Relaxed structures: R-3m Sb2Te3(0001) on R-3c Al2O3(0001)

4 cells of Sb2Te3(0001) on 3 of Al2O3(0001), with [11-20] along [10-10]; the film is strained by −4.0% and −4.0% in the plane and +4.1% along its normal. The learned potential PET-MAD placed the film on the substrate, for up to three pairs of terminations. DFT then relaxed up to 6 Å on each side of the interface, with the rest of the substrate held and the rest of the film rigid, and the same atoms of each slab alone.

The strained slab of R-3m Sb2Te3(0001) alone (24 Sb and 36 Te atoms), relaxed in r2SCAN+rVV10:
60
Lattice="0 8.2256 0 -7.1236 -4.1128 0 0 0 43.2" pbc="T T F"
Te -6.982 -2.663 6.98
Te -3.422 -0.608 6.976
Te -6.986 1.449 6.979
Te -3.423 3.503 6.978
Sb -5.792 -0.608 8.742
Sb -2.23 1.45 8.745
Sb -5.793 3.504 8.744
Sb -2.232 5.561 8.743
Te -4.615 -2.663 10.798
Te -1.053 -0.607 10.797
Te -4.612 1.45 10.798
Te -1.052 3.507 10.8
Sb -6.984 -2.66 12.849
Sb -3.422 -0.603 12.849
Sb -6.984 1.453 12.849
Sb -3.422 3.509 12.849
Te -5.801 -0.607 14.62
Te -2.239 1.45 14.62
Te -5.801 3.506 14.62
Te -2.239 5.563 14.62
Te -4.611 -2.661 17.773
Te -1.049 -0.605 17.773
Te -4.611 1.452 17.773
Te -1.049 3.508 17.773
Sb -6.984 -2.662 19.541
Sb -3.423 -0.606 19.541
Sb -6.984 1.45 19.541
Sb -3.423 3.507 19.541
Te -5.798 -0.606 21.6
Te -2.237 1.45 21.6
Te -5.798 3.507 21.6
Te -2.237 5.563 21.6
Sb -4.61 -2.66 23.657
Sb -1.048 -0.603 23.657
Sb -4.61 1.453 23.657
Sb -1.048 3.509 23.657
Te -6.988 -2.663 25.429
Te -3.426 -0.607 25.429
Te -6.988 1.45 25.429
Te -3.426 3.506 25.429
Te -5.798 -0.605 28.582
Te -2.237 1.451 28.582
Te -5.798 3.508 28.582
Te -2.237 5.564 28.582
Sb -4.61 1.45 30.349
Sb -1.048 3.507 30.349
Sb -4.61 5.563 30.349
Sb -1.048 7.62 30.349
Te -6.987 -2.662 32.4
Te -3.426 -0.606 32.4
Te -6.987 1.451 32.4
Te -3.426 3.507 32.4
Sb -5.798 -0.602 34.456
Sb -2.236 1.454 34.456
Sb -5.798 3.51 34.456
Sb -2.236 5.567 34.456
Te -4.616 -2.665 36.224
Te -1.054 -0.609 36.224
Te -4.616 1.448 36.224
Te -1.054 3.504 36.224
